Relaxed surfaces of CsGePt2 (P63/mmc)

Miller indices refer to the conventional cell with roughly a = 4.3 Å, c = 12.8 Å. A slab's termination, or an adsorbate's site, needn't be the most stable one. Unless it was free, the lattice is the bulk crystal's, which may come from another functional.

A (0001) slab with Cs beyond the crystal's formula (Cs3Ge2Pt4), relaxed in r2SCAN:
9
Lattice="4.3916 0 0 -2.1958 3.8032 0 0 0 29.4392" pbc="T T F"
Cs 0 2.535 8.504
Pt 2.196 1.268 11.002
Ge 0 0 11.481
Pt 0 2.535 11.875
Cs 2.196 1.268 14.72
Pt 0 2.535 17.564
Ge 0 0 17.958
Pt 2.196 1.268 18.437
Cs 0 2.535 20.935

A (0001) slab with Cs3Ge beyond the crystal's formula (Cs8Ge6Pt10), relaxed in r2SCAN:
24
Lattice="4.3916 0 0 0 7.6064 0 0 0 35.9688" pbc="T T F"
Cs 0 3.596 8.047
Cs 2.196 7.209 9.199
Pt 0 2.658 11.146
Ge 2.196 3.891 11.328
Pt 0 5.371 11.425
Ge 0 0.164 11.922
Pt 2.196 1.273 12.034
Cs 2.196 6.248 14.652
Cs 0 2.595 14.791
Pt 2.196 1.274 17.618
Pt 0 5.07 17.574
Ge 0 0 17.984
Ge 2.196 3.803 17.984
Pt 0 2.536 18.395
Pt 2.196 6.333 18.351
Cs 0 5.011 21.177
Cs 2.196 1.359 21.317
Pt 2.196 6.334 23.935
Ge 0 7.442 24.047
Pt 0 2.235 24.544
Ge 2.196 3.716 24.64
Pt 0 4.949 24.823
Cs 2.196 0.397 26.77
Cs 0 4.01 27.922
